Relaxed structures from a DFT study of these cases:
- tricarbonyl(1,3-cyclohexadiene)ruthenium adsorbed on a full inhibitor layer of butylphosphonic acid (bound by BuPO3H2 + OH* → PC4H10O3* + H2O; 0.7 per nm²) on methylated amorphous SiO2 (a model of SiOCH), with 2.8 Si-CH3 and 1.4 OH per nm²
- the reaction [C4H10O3P]* + Ru(chd)(CO)3 → [C4H10O3P]Ru(chd)(CO)2* + CO (Ru(chd)(CO)3 = tricarbonyl(1,3-cyclohexadiene)ruthenium) at a full inhibitor layer of butylphosphonic acid (bound by BuPO3H2 + OH* → PC4H10O3* + H2O; 0.7 per nm²) on methylated amorphous SiO2 (a model of SiOCH), with 2.8 Si-CH3 and 1.4 OH per nm²
- the reaction O-H* + Ru(chd)(CO)3 → O-Ru(CO)3(chd·H)* (Ru(chd)(CO)3 = tricarbonyl(1,3-cyclohexadiene)ruthenium) at a full inhibitor layer of butylphosphonic acid (bound by BuPO3H2 + OH* → PC4H10O3* + H2O; 0.7 per nm²) on methylated amorphous SiO2 (a model of SiOCH), with 2.8 Si-CH3 and 1.4 OH per nm²

They can include metastable forms and reference structures, such as a clean host or a free molecule. Learned potentials proposed many of the starting structures, and made any amorphous part.

A slab (C17H37O61PRuSi29), relaxed in r2SCAN+rVV10 with the first 34 atoms held:
146
Lattice="12.0481 0 0 -0.1842 12.0409 0 0 0 27.5" pbc="T T F"
H 6.495 8.504 6
H 1.397 2.37 6.221
H 5.891 4.253 6.189
H 11.44 11.547 6.235
O 0.269 11.591 6.618
O 0.771 2.226 6.933
O 8.161 3.645 7.092
H 10.633 4.226 7.212
Si 6.606 3.958 7.436
Si 6.571 8.685 7.449
Si 0.771 0.764 7.654
O 7.192 10.182 7.743
H 2.94 4.14 7.884
Si 9.444 3.98 8.027
O 5.941 2.668 8.148
O 7.549 7.546 8.092
O 5.076 8.57 8.086
O 2.237 0.405 8.21
O 6.488 5.182 8.481
O 9.145 0.083 8.704
O 11.695 0.874 8.784
O 9.067 5.368 8.81
O 3.884 10.753 8.875
O 9.703 2.679 8.951
Si 7.654 6.183 8.968
Si 7.948 10.878 9
Si 3.326 0.06 9.347
Si 10.2 1.178 9.301
Si 4.285 9.267 9.312
O 8.806 9.659 9.647
O 2.968 8.441 9.835
O 6.863 11.426 10.101
O 5.329 9.28 10.562
O 2.308 11.819 10.685
Si 3.031 4.287 9.323
O 3.043 5.883 9.447
O 4.472 1.161 9.658
Si 5.363 2.508 9.653
O 4.394 3.742 9.997
O 1.824 3.556 10.124
O 7.345 6.34 10.574
Si 2.861 7.013 10.554
O 6.571 2.613 10.729
O 10.35 1.098 10.908
O 1.399 6.755 11.217
Si 9.181 9.47 11.213
O 11.77 3.263 11.543
Si 1.341 3.277 11.646
O 4.126 7.034 11.578
O 9.001 7.932 11.607
O 10.653 9.995 11.562
O 9.071 3.192 11.725
Si 7.088 11.495 11.713
Si 10.475 2.379 11.9
Si 7.63 2.46 11.933
Si 4.983 8.39 11.92
Si 7.699 7.041 12.001
Si 1.977 0.253 12.133
O 7.941 0.876 12.062
O 8.142 10.345 12.094
O 1.973 1.89 12.22
O 0.274 11.819 12.319
O 6.423 7.945 12.489
O 1.773 4.545 12.593
Si 1.184 6.068 12.671
O 5.839 11.329 12.731
O 4.047 9.232 12.925
Si 11.399 10.624 12.851
O 2.692 11.512 13.213
O 11.733 6.006 13.296
O 8.085 6.181 13.324
O 10.711 1.903 13.429
O 7.095 2.91 13.388
O 0.219 9.38 13.432
O 1.919 7.141 13.655
H 10.189 8.262 13.67
H 8.684 9.129 13.909
O 10.313 11.33 13.874
Si 3.318 10.232 13.979
Si 1.125 8.396 14.355
C 9.379 8.443 14.372
Si 5.834 11.429 14.386
Si 10.185 0.782 14.454
O 6.066 0.952 14.793
O 8.658 1.147 14.807
Si 7.271 2.031 14.757
Si 8.643 6.8 14.777
Si 11.537 6.128 14.941
O 2.321 9.332 14.9
H 3.813 1.843 15.036
H 2.057 1.928 15.03
H 8.14 10.694 14.967
O 4.437 10.838 14.957
H 9.802 8.927 15.249
H 6.929 9.421 15.207
O 9.97 5.923 15.251
C 7.121 10.493 15.272
O 0.089 7.64 15.379
O 0.859 11.609 15.396
H 0.126 3.85 15.523
C 2.949 2.19 15.601
H 3.002 3.28 15.664
H 1.514 4.939 15.665
C 0.442 4.846 15.842
O 10.979 0.905 15.899
H 7.523 4.122 15.965
O 7.596 6.812 15.977
C 7.076 3.152 16.177
H 6.002 3.3 16.306
H 7.016 10.795 16.317
P -0.129 11.954 16.424
H 11.356 9.873 16.513
H 8.544 8.976 16.676
H 3.042 0.481 16.893
H 0.266 4.932 16.916
C 2.91 1.562 16.988
O 11.097 10.686 16.969
H 7.485 2.743 17.1
H 1.063 2.669 17.259
O 4.754 5.287 17.379
H 6.184 8.74 17.374
H 3.763 1.925 17.57
C 5.816 5.606 17.622
C 8.415 8.994 17.747
C 1.605 1.863 17.757
O 9.699 4.26 17.812
C 8.871 5.046 17.822
C 0.671 0.659 17.93
H 10.14 7.633 18.01
Ru 7.598 6.412 18.079
C 6.988 8.671 18.099
H 8.723 9.988 18.107
C 9.166 7.859 18.445
H 1.011 11.889 18.447
H 11.848 0.916 18.54
H 1.832 2.23 18.761
C 6.746 8.358 19.407
H 5.733 8.154 19.743
C 7.483 5.826 19.832
C 9.228 8.177 19.926
H 9.933 9.001 20.095
C 7.821 8.587 20.437
H 9.596 7.326 20.504
H 7.806 9.662 20.654
O 7.405 5.388 20.892
H 7.574 8.087 21.374

A slab (C17H37O61PRuSi29), relaxed in r2SCAN+rVV10 with the first 34 atoms held:
146
Lattice="12.0481 0 0 -0.1842 12.0409 0 0 0 27.5" pbc="T T F"
H 6.495 8.504 6
H 1.397 2.37 6.221
H 5.891 4.253 6.189
H 11.44 11.547 6.235
O 0.269 11.591 6.618
O 0.771 2.226 6.933
O 8.161 3.645 7.092
H 10.633 4.226 7.212
Si 6.606 3.958 7.436
Si 6.571 8.685 7.449
Si 0.771 0.764 7.654
O 7.192 10.182 7.743
H 2.94 4.14 7.884
Si 9.444 3.98 8.027
O 5.941 2.668 8.148
O 7.549 7.546 8.092
O 5.076 8.57 8.086
O 2.237 0.405 8.21
O 6.488 5.182 8.481
O 9.145 0.083 8.704
O 11.695 0.874 8.784
O 9.067 5.368 8.81
O 3.884 10.753 8.875
O 9.703 2.679 8.951
Si 7.654 6.183 8.968
Si 7.948 10.878 9
Si 3.326 0.06 9.347
Si 10.2 1.178 9.301
Si 4.285 9.267 9.312
O 8.806 9.659 9.647
O 2.968 8.441 9.835
O 6.863 11.426 10.101
O 5.329 9.28 10.562
O 2.308 11.819 10.685
Si 3.029 4.287 9.324
O 3.036 5.883 9.45
O 4.471 1.162 9.659
Si 5.363 2.509 9.653
O 4.394 3.743 9.995
O 1.825 3.553 10.125
O 7.345 6.34 10.573
Si 2.859 7.014 10.557
O 6.569 2.617 10.732
O 10.349 1.097 10.908
O 1.398 6.758 11.225
Si 9.182 9.471 11.213
O 11.77 3.262 11.543
Si 1.34 3.276 11.647
O 4.126 7.034 11.579
O 9 7.933 11.607
O 10.655 9.992 11.559
O 9.071 3.192 11.727
Si 7.088 11.496 11.713
Si 10.475 2.378 11.901
Si 7.629 2.462 11.935
Si 4.983 8.39 11.92
Si 7.7 7.041 12
Si 1.978 0.252 12.133
O 7.94 0.878 12.059
O 8.143 10.347 12.093
O 1.973 1.889 12.222
O 0.276 11.816 12.319
O 6.423 7.945 12.489
O 1.771 4.544 12.595
Si 1.182 6.067 12.677
O 5.837 11.333 12.728
Si 11.403 10.619 12.849
O 4.048 9.232 12.924
O 2.69 11.511 13.217
O 11.732 6.004 13.304
O 8.087 6.18 13.321
O 10.714 1.899 13.429
O 7.098 2.911 13.393
O 0.225 9.375 13.428
O 1.919 7.135 13.664
H 10.196 8.267 13.68
H 8.685 9.129 13.9
O 10.317 11.323 13.871
Si 3.319 10.231 13.98
Si 10.187 0.774 14.449
Si 1.126 8.394 14.359
C 9.377 8.446 14.372
Si 5.833 11.433 14.383
O 6.063 0.955 14.793
O 8.658 1.133 14.794
Si 7.277 2.026 14.757
Si 8.639 6.805 14.774
Si 11.531 6.131 14.949
O 2.325 9.329 14.902
H 8.144 10.698 14.933
H 2.041 1.873 15.046
O 4.44 10.837 14.957
H 3.798 1.825 15.069
H 6.937 9.428 15.197
O 9.962 5.929 15.259
H 9.786 8.934 15.254
C 7.13 10.5 15.256
O 0.086 7.644 15.382
O 0.85 11.581 15.419
H 0.132 3.853 15.522
C 2.922 2.165 15.62
H 2.952 3.255 15.664
H 1.506 4.955 15.699
O 10.977 0.899 15.897
C 0.432 4.85 15.855
H 7.548 4.106 15.975
O 7.579 6.83 15.961
C 7.123 3.128 16.197
H 7.044 10.807 16.301
H 6.058 3.257 16.392
P -0.147 11.939 16.435
H 11.328 9.863 16.526
H 8.533 8.979 16.706
H 3.034 0.48 16.944
H 0.235 4.925 16.926
C 2.884 1.561 17.019
O 11.064 10.679 16.974
H 7.593 2.712 17.088
O 4.696 5.321 17.124
H 1.03 2.658 17.275
H 6.131 8.772 17.272
C 5.727 5.641 17.475
H 3.729 1.948 17.598
C 1.573 1.855 17.776
C 8.342 9.005 17.768
C 0.643 0.646 17.944
O 9.644 4.343 17.904
C 8.783 5.093 17.874
C 6.893 8.697 18.041
Ru 7.475 6.438 18.06
H 10.034 7.63 18.138
H 8.64 9.998 18.139
H 11.815 0.9 18.548
C 9.037 7.866 18.513
H 0.983 11.879 18.465
H 1.79 2.223 18.783
C 6.573 8.394 19.334
H 5.539 8.207 19.613
C 7.245 5.854 19.803
C 9.016 8.185 19.995
H 9.723 8.998 20.205
C 7.589 8.616 20.424
H 9.338 7.329 20.594
H 7.576 9.693 20.634
O 7.097 5.419 20.857
H 7.283 8.125 21.347

A slab (C8H29O58PSi29), relaxed in r2SCAN+rVV10 with the first 34 atoms held:
125
Lattice="12.0481 0 0 -0.1842 12.0409 0 0 0 25" pbc="T T F"
H 6.495 8.504 6
H 1.397 2.37 6.221
H 5.891 4.253 6.189
H 11.44 11.547 6.235
O 0.269 11.591 6.618
O 0.771 2.226 6.933
O 8.161 3.645 7.092
H 10.633 4.226 7.212
Si 6.606 3.958 7.436
Si 6.571 8.685 7.449
Si 0.771 0.764 7.654
O 7.192 10.182 7.744
H 2.94 4.14 7.884
Si 9.444 3.98 8.027
O 5.941 2.668 8.148
O 7.549 7.546 8.092
O 5.076 8.57 8.086
O 2.237 0.405 8.21
O 6.488 5.182 8.481
O 9.145 0.083 8.704
O 11.695 0.874 8.784
O 9.067 5.368 8.81
O 3.884 10.753 8.875
O 9.703 2.679 8.951
Si 7.654 6.183 8.968
Si 7.948 10.878 9.001
Si 3.326 0.06 9.347
Si 10.2 1.178 9.301
Si 4.285 9.267 9.312
O 8.806 9.659 9.647
O 2.968 8.441 9.835
O 6.863 11.426 10.101
O 5.329 9.28 10.562
O 2.308 11.819 10.685
Si 3.018 4.304 9.331
O 3.031 5.899 9.462
O 4.473 1.163 9.66
Si 5.366 2.513 9.671
O 4.382 3.742 9.99
O 1.798 3.625 10.158
O 7.31 6.458 10.519
Si 2.857 7.024 10.578
O 6.526 2.622 10.822
O 10.315 1.086 10.903
Si 9.203 9.475 11.21
O 1.412 6.793 11.277
O 11.716 3.264 11.53
O 10.686 10.018 11.458
O 4.137 7.036 11.587
Si 1.287 3.33 11.668
O 9.016 7.964 11.725
Si 7.094 11.464 11.715
Si 10.453 2.343 11.912
O 9.028 3.162 11.857
Si 4.97 8.405 11.922
Si 7.572 2.414 12.048
Si 7.675 7.081 11.959
Si 1.998 0.304 12.126
O 7.926 0.847 12.08
O 8.185 10.355 12.093
O 1.96 1.94 12.205
O 0.3 11.857 12.314
O 6.41 7.959 12.518
O 1.646 4.586 12.66
Si 1.137 6.144 12.743
O 5.865 11.249 12.739
Si 11.435 10.614 12.756
O 3.974 9.255 12.867
O 8.003 5.945 13.04
O 11.661 6.192 13.307
O 0.298 9.384 13.259
O 2.723 11.624 13.258
O 10.736 1.832 13.408
O 7.096 2.77 13.559
O 1.909 7.182 13.743
H 9.229 3.856 13.818
O 10.379 11.24 13.837
Si 3.35 10.289 13.956
Si 1.128 8.505 14.34
Si 5.969 11.232 14.407
Si 10.303 0.684 14.462
H 3.261 1.911 14.607
Si 8.49 5.771 14.588
O 9.203 4.289 14.681
H 7.055 9.097 14.721
H 8.275 10.361 14.731
O 6.236 0.717 14.909
O 8.788 1.027 14.873
Si 7.372 1.865 14.932
Si 11.279 6.536 14.893
O 2.263 9.51 14.881
O 4.524 10.728 14.945
O 9.686 6.827 14.95
C 7.268 10.113 15.056
H 4.34 3.097 15.323
H 2.602 3.316 15.445
H 11.716 4.203 15.437
O 0.024 7.903 15.355
C 3.397 2.566 15.469
H 6.243 5.382 15.464
O 11.3 0.827 15.726
C 7.081 6.027 15.731
H 6.744 7.063 15.661
C 11.887 5.153 15.945
H 1.812 0.469 16.093
H 0.915 5.267 16.101
H 7.238 10.13 16.148
C 7.174 2.752 16.52
H 10.315 3.085 16.581
H 6.183 3.202 16.589
H 4.204 1.02 16.717
H 0.954 2.856 16.703
H 7.925 3.509 16.715
C 3.396 1.756 16.761
H 7.348 5.839 16.771
H 11.415 5.132 16.929
C 2.075 1.023 17.001
P 11.349 1.274 17.261
H 7.251 1.996 17.306
O 10.307 2.487 17.342
C 0.941 1.987 17.365
H 3.609 2.406 17.618
H 2.185 0.284 17.797
O 11.025 0.221 18.216
H 1.06 2.361 18.387

A slab (C17H37O61PRuSi29), relaxed in r2SCAN+rVV10 with the first 34 atoms held:
146
Lattice="12.0481 0 0 -0.1842 12.0409 0 0 0 27.5" pbc="T T F"
H 6.495 8.504 6
H 1.397 2.37 6.221
H 5.891 4.253 6.189
H 11.44 11.547 6.235
O 0.269 11.591 6.618
O 0.771 2.226 6.933
O 8.161 3.645 7.092
H 10.633 4.226 7.212
Si 6.606 3.958 7.436
Si 6.571 8.685 7.449
Si 0.771 0.764 7.654
O 7.192 10.182 7.743
H 2.94 4.14 7.884
Si 9.444 3.98 8.027
O 5.941 2.668 8.148
O 7.549 7.546 8.092
O 5.076 8.57 8.086
O 2.237 0.405 8.21
O 6.488 5.182 8.481
O 9.145 0.083 8.704
O 11.695 0.874 8.784
O 9.067 5.368 8.81
O 3.884 10.753 8.875
O 9.703 2.679 8.951
Si 7.654 6.183 8.968
Si 7.948 10.878 9
Si 3.326 0.06 9.347
Si 10.2 1.178 9.301
Si 4.285 9.267 9.312
O 8.806 9.659 9.647
O 2.968 8.441 9.835
O 6.863 11.426 10.101
O 5.329 9.28 10.562
O 2.308 11.819 10.685
Si 3.019 4.303 9.331
O 3.038 5.899 9.46
O 4.475 1.161 9.662
Si 5.37 2.511 9.672
O 4.381 3.738 9.993
O 1.795 3.631 10.159
O 7.31 6.455 10.519
Si 2.858 7.023 10.575
O 6.536 2.622 10.819
O 10.32 1.086 10.905
Si 9.196 9.474 11.211
O 1.412 6.787 11.271
O 10.681 10.02 11.451
O 11.723 3.255 11.557
O 4.134 7.036 11.588
Si 1.294 3.332 11.672
O 9.013 7.963 11.729
Si 7.09 11.467 11.715
Si 10.462 2.328 11.932
O 9.042 3.154 11.875
Si 4.968 8.406 11.921
Si 7.579 2.414 12.05
Si 7.672 7.077 11.959
Si 1.995 0.31 12.121
O 7.931 0.846 12.081
O 8.179 10.354 12.094
O 1.972 1.944 12.202
O 0.291 11.876 12.306
O 6.406 7.955 12.516
O 1.657 4.588 12.662
Si 1.145 6.144 12.741
Si 11.443 10.617 12.739
O 5.853 11.26 12.729
O 3.974 9.26 12.865
O 7.994 5.939 13.041
O 0.34 9.401 13.211
O 11.672 6.192 13.308
O 2.713 11.628 13.255
O 10.747 1.806 13.43
O 7.1 2.779 13.555
O 1.923 7.187 13.732
H 9.221 3.875 13.832
O 10.385 11.216 13.84
Si 3.352 10.299 13.949
Si 1.146 8.518 14.309
Si 5.965 11.24 14.401
Si 10.283 0.652 14.469
H 3.285 1.915 14.522
H 7.074 9.108 14.545
Si 8.49 5.797 14.591
O 9.216 4.315 14.693
H 8.264 10.382 14.761
O 6.232 0.726 14.891
O 8.78 1.036 14.877
Si 7.359 1.875 14.935
Si 11.275 6.576 14.882
O 9.683 6.867 14.911
O 2.269 9.52 14.88
O 4.519 10.744 14.94
C 7.249 10.082 15.003
H 4.502 3.007 15.153
C 3.513 2.59 15.349
H 2.807 3.422 15.306
O 0.02 7.95 15.31
H 11.737 4.28 15.483
H 6.238 5.47 15.5
H 6.803 7.134 15.687
O 11.248 0.731 15.777
C 7.103 6.085 15.751
C 11.873 5.237 15.984
H 1.899 0.48 16.118
H 7.157 9.987 16.086
H 0.987 2.855 16.182
H 0.891 5.374 16.178
H 9.718 9.308 16.241
H 10.177 3.133 16.326
C 7.144 2.808 16.493
H 6.176 3.31 16.498
H 4.241 1.077 16.69
C 3.465 1.846 16.678
H 7.917 3.538 16.702
H 7.383 5.89 16.787
C 2.116 1.173 16.94
H 11.36 5.211 16.947
C 0.986 2.201 17.055
H -0.09 10.161 17.088
P 11.405 1.488 17.162
O 10.315 2.64 17.151
H 7.136 2.073 17.299
C 9.984 9.271 17.289
H 3.691 2.53 17.504
O 4.734 9.302 17.761
C 11.257 9.665 17.754
O 6.959 11.821 17.821
H 2.163 0.574 17.851
H 1.122 2.837 17.935
C 4.029 10.163 17.934
H 8.046 8.712 18.082
C 8.046 11.543 18.131
O 11.232 0.628 18.343
C 9.082 8.889 18.366
Ru 9.684 10.889 18.708
H 9.656 6.92 19.016
C 11.477 9.6 19.156
C 9.604 7.939 19.427
H 0.327 10.079 19.534
H 11.714 7.579 19.834
C 10.985 8.393 19.931
H 8.891 7.898 20.253
C 9.307 11.133 20.533
H 10.943 8.64 20.993
O 9.033 11.106 21.652

A slab (C16H37O60PRuSi29), relaxed in r2SCAN+rVV10 with the first 34 atoms held:
144
Lattice="12.0481 0 0 -0.1842 12.0409 0 0 0 27.5" pbc="T T F"
H 6.495 8.504 6
H 1.397 2.37 6.221
H 5.891 4.253 6.189
H 11.44 11.547 6.235
O 0.269 11.591 6.618
O 0.771 2.226 6.933
O 8.161 3.645 7.092
H 10.633 4.226 7.212
Si 6.606 3.958 7.436
Si 6.571 8.685 7.449
Si 0.771 0.764 7.654
O 7.192 10.182 7.743
H 2.94 4.14 7.884
Si 9.444 3.98 8.027
O 5.941 2.668 8.148
O 7.549 7.546 8.092
O 5.076 8.57 8.086
O 2.237 0.405 8.21
O 6.488 5.182 8.481
O 9.145 0.083 8.704
O 11.695 0.874 8.784
O 9.067 5.368 8.81
O 3.884 10.753 8.875
O 9.703 2.679 8.951
Si 7.654 6.183 8.968
Si 7.948 10.878 9
Si 3.326 0.06 9.347
Si 10.2 1.178 9.301
Si 4.285 9.267 9.312
O 8.806 9.659 9.647
O 2.968 8.441 9.835
O 6.863 11.426 10.101
O 5.329 9.28 10.562
O 2.308 11.819 10.685
Si 3.02 4.304 9.331
O 3.039 5.899 9.46
O 4.475 1.161 9.662
Si 5.37 2.511 9.672
O 4.381 3.737 9.993
O 1.795 3.631 10.159
O 7.31 6.456 10.518
Si 2.859 7.023 10.576
O 6.537 2.622 10.818
O 10.321 1.086 10.905
Si 9.197 9.475 11.211
O 1.413 6.786 11.271
O 10.681 10.024 11.448
O 11.724 3.255 11.557
O 4.134 7.037 11.589
Si 1.296 3.332 11.672
O 9.014 7.964 11.729
Si 7.089 11.466 11.716
Si 10.463 2.329 11.932
O 9.043 3.154 11.874
Si 4.968 8.407 11.922
Si 7.579 2.414 12.049
Si 7.673 7.078 11.958
Si 1.999 0.31 12.123
O 7.93 0.845 12.081
O 8.179 10.354 12.094
O 1.974 1.945 12.202
O 0.294 11.876 12.309
O 6.407 7.955 12.516
O 1.659 4.588 12.663
Si 1.146 6.144 12.741
Si 11.444 10.617 12.736
O 5.854 11.259 12.731
O 3.975 9.261 12.866
O 7.995 5.939 13.039
O 0.337 9.397 13.206
O 11.673 6.189 13.31
O 2.72 11.632 13.256
O 10.748 1.806 13.43
O 7.101 2.78 13.554
O 1.924 7.188 13.731
H 9.222 3.875 13.831
O 10.384 11.215 13.837
Si 3.355 10.301 13.952
Si 1.146 8.52 14.306
Si 5.965 11.24 14.404
Si 10.283 0.651 14.467
H 3.266 1.976 14.499
H 7.084 9.113 14.544
Si 8.492 5.797 14.588
O 9.219 4.316 14.692
H 8.268 10.391 14.765
O 6.231 0.728 14.889
O 8.781 1.038 14.877
Si 7.36 1.876 14.934
Si 11.275 6.579 14.883
O 9.683 6.869 14.909
O 2.265 9.525 14.876
O 4.522 10.74 14.945
C 7.254 10.087 15.005
H 4.514 3.033 15.13
C 3.52 2.632 15.333
H 2.829 3.479 15.314
O 0.02 7.952 15.308
H 11.732 4.286 15.495
H 6.237 5.474 15.494
C 7.103 6.086 15.747
H 6.808 7.136 15.68
O 11.249 0.725 15.775
C 11.869 5.244 15.992
H 1.916 0.498 16.086
H 0.985 2.853 16.131
H 7.161 9.99 16.087
H 0.887 5.38 16.187
H 9.746 9.338 16.224
H 10.174 3.129 16.321
C 7.144 2.814 16.488
H 6.182 3.327 16.486
H 4.254 1.101 16.649
C 3.476 1.869 16.652
H 7.923 3.537 16.7
H 7.381 5.892 16.784
C 2.128 1.192 16.908
C 0.994 2.216 17.016
H 11.355 5.224 16.954
O 10.322 2.639 17.147
H -0.059 10.172 17.075
P 11.419 1.495 17.151
H 7.123 2.082 17.296
C 10.013 9.289 17.271
H 3.705 2.541 17.486
C 11.287 9.676 17.738
H 2.171 0.597 17.823
O 7.001 11.849 17.813
H 1.135 2.868 17.884
H 8.073 8.733 18.058
C 8.085 11.565 18.125
O 11.269 0.641 18.341
C 9.109 8.905 18.344
Ru 9.719 10.899 18.7
H 9.665 6.93 18.994
C 11.507 9.6 19.139
C 9.623 7.95 19.404
H 0.36 10.071 19.52
H 11.732 7.573 19.803
C 11.008 8.392 19.907
H 8.91 7.917 20.23
C 9.344 11.127 20.528
H 10.97 8.631 20.971
O 9.073 11.085 21.648
